Relaxed surfaces of TiVN2 (Pmmn)

Miller indices refer to the conventional cell with roughly a = 3.0 Å, b = 4.2 Å, c = 5.9 Å. A slab's termination, or an adsorbate's site, needn't be the most stable one. Unless it was free, the lattice is the bulk crystal's, which may come from another functional.

A (010) slab (24 N, 12 Ti and 12 V atoms), relaxed in r2SCAN with the first 16 atoms held:
48
Lattice="5.9663 0 0 -2.9832 5.9437 0 0 0 25.1792" pbc="T T F"
Ti 0.724 0.81 11.542
Ti 3.707 0.81 11.542
N -0.768 2.245 11.542
N 2.216 2.245 11.542
V 0.724 3.769 11.542
V 3.707 3.769 11.542
N -0.768 5.254 11.542
N 2.216 5.254 11.542
N 0.709 0.69 13.638
N 3.693 0.69 13.638
V -0.782 2.175 13.638
V 2.201 2.175 13.638
N 0.709 3.698 13.638
N 3.693 3.698 13.638
Ti -0.782 5.133 13.638
Ti 2.201 5.133 13.638
N -0.718 2.217 7.293
N 2.265 2.217 7.293
N -0.726 5.243 7.33
N 2.257 5.243 7.33
Ti 0.7 0.771 7.459
Ti 3.683 0.771 7.459
V 0.828 3.73 7.477
V 3.811 3.73 7.477
N 0.739 0.703 9.429
N 3.722 0.703 9.429
V -0.754 2.198 9.447
V 2.229 2.198 9.447
N 0.741 3.69 9.439
N 3.724 3.69 9.439
Ti -0.738 5.129 9.445
Ti 2.245 5.129 9.445
Ti 0.68 0.814 15.735
Ti 3.663 0.814 15.735
N -0.799 2.254 15.74
N 2.184 2.254 15.74
V 0.696 3.746 15.732
V 3.679 3.746 15.732
N -0.797 5.24 15.75
N 2.186 5.24 15.75
V -0.886 2.214 17.702
V 2.097 2.214 17.702
Ti -0.758 5.173 17.72
Ti 2.225 5.173 17.72
N 0.668 0.701 17.849
N 3.651 0.701 17.849
N 0.66 3.727 17.886
N 3.643 3.727 17.886

A (102) slab (40 N, 20 Ti and 20 V atoms), relaxed in r2SCAN with the first 16 atoms held:
80
Lattice="8.3836 0 0 4.1504 8.4215 0 0 0 23.2169" pbc="T T F"
N 1.084 0.01 11.646
N 5.276 0.01 11.646
N 3.17 2.04 11.571
N 7.361 2.04 11.571
V 3.159 4.145 11.57
V 7.351 4.145 11.57
N 5.255 4.195 11.62
N 9.447 4.195 11.62
N 3.149 6.277 11.597
V 5.245 6.327 11.647
N 7.341 6.277 11.597
V 9.437 6.327 11.647
Ti 7.33 8.346 11.561
Ti 11.522 8.346 11.561
Ti 1.074 2.125 11.656
Ti 5.266 2.125 11.656
N 3.148 6.276 7.332
N 7.34 6.276 7.332
N 3.14 2.091 7.386
N 7.331 2.091 7.386
N 5.243 4.217 7.399
N 9.435 4.217 7.399
N 5.231 8.398 7.352
N 9.422 8.398 7.352
V 1.026 2.07 7.55
V 5.218 2.07 7.55
Ti 3.159 4.173 7.504
Ti 7.351 4.173 7.504
Ti 5.235 6.376 7.527
Ti 9.427 6.376 7.527
V 7.33 8.347 7.56
V 11.521 8.347 7.56
V 1.07 0.04 9.511
V 5.262 0.04 9.511
Ti 3.164 2.035 9.465
Ti 7.356 2.035 9.465
N 3.158 4.158 9.47
Ti 5.256 4.214 9.539
N 7.35 4.158 9.47
Ti 9.448 4.214 9.539
V 3.146 6.262 9.478
N 5.246 6.32 9.498
V 7.337 6.262 9.478
N 9.438 6.32 9.498
N 7.32 8.375 9.514
N 11.512 8.375 9.514
N 1.066 2.119 9.551
N 5.257 2.119 9.551
V 3.184 2.01 13.706
V 7.376 2.01 13.706
N 1.084 2.097 13.703
N 5.276 2.097 13.703
N 3.158 4.151 13.719
V 5.259 4.21 13.739
N 7.35 4.151 13.719
V 9.45 4.21 13.739
Ti 3.148 6.257 13.678
N 5.246 6.313 13.747
Ti 7.34 6.257 13.678
N 9.438 6.313 13.747
N 7.339 8.353 13.666
N 11.53 8.353 13.666
Ti 1.09 0.014 13.752
Ti 5.282 0.014 13.752
V 1.075 2.124 15.656
V 5.267 2.124 15.656
Ti 3.169 4.095 15.69
Ti 7.361 4.095 15.69
Ti 5.245 6.298 15.713
Ti 9.437 6.298 15.713
V 7.379 8.402 15.667
V 11.57 8.402 15.667
N 3.161 6.254 15.818
N 7.353 6.254 15.818
N 5.265 8.38 15.831
N 9.456 8.38 15.831
N 3.174 2.073 15.865
N 7.366 2.073 15.865
N 5.256 4.195 15.885
N 9.448 4.195 15.885

A (101) slab (32 N, 16 Ti and 16 V atoms), relaxed in r2SCAN with the first 24 atoms held:
64
Lattice="6.6503 0 0 0.0261 8.3835 0 0 0 24.7584" pbc="T T F"
N 0.298 1 10.705
V 0.367 3.096 10.737
N 0.311 5.192 10.705
V 0.38 7.288 10.737
V 4.917 0.996 11.355
N 4.987 3.092 11.387
V 4.93 5.188 11.355
N 5 7.284 11.387
N 2.921 0.992 12.022
N 2.934 5.184 12.022
Ti 3.035 3.088 12.076
Ti 3.048 7.28 12.076
Ti 0.911 0.988 12.682
N 1.025 3.084 12.736
Ti 0.924 5.18 12.682
N 1.039 7.276 12.736
N 5.61 0.984 13.372
V 5.679 3.08 13.403
N 5.623 5.176 13.372
V 5.693 7.271 13.403
V 3.579 0.98 14.021
V 3.592 5.172 14.021
N 3.649 3.076 14.053
N 3.662 7.267 14.053
N 3.503 3.093 7.397
N 3.516 7.284 7.397
Ti 3.401 1.01 7.527
Ti 3.414 5.202 7.527
N 1.583 1.026 8.047
N 1.596 5.218 8.047
V 1.651 3.147 8.268
V 1.664 7.338 8.268
N 6.335 3.078 8.695
N 6.348 7.27 8.695
V 6.393 0.937 8.874
V 6.406 5.129 8.874
N 4.303 0.992 9.287
Ti 4.475 3.095 9.259
N 4.316 5.184 9.287
Ti 4.488 7.287 9.259
Ti 2.288 0.989 10.077
N 2.38 3.09 10.098
Ti 2.301 5.181 10.077
N 2.393 7.282 10.098
N 1.567 0.986 14.66
Ti 1.659 3.087 14.681
N 1.58 5.178 14.66
Ti 1.672 7.279 14.681
Ti 6.122 0.981 15.499
N 6.294 3.084 15.471
Ti 6.135 5.173 15.499
N 6.307 7.276 15.471
V 4.204 3.139 15.884
V 4.217 7.331 15.884
N 4.262 0.998 16.064
N 4.275 5.19 16.064
V 2.295 0.93 16.49
V 2.308 5.121 16.49
N 2.363 3.05 16.712
N 2.376 7.242 16.712
Ti 0.546 3.066 17.232
Ti 0.559 7.258 17.232
N 0.444 0.983 17.361
N 0.457 5.175 17.361
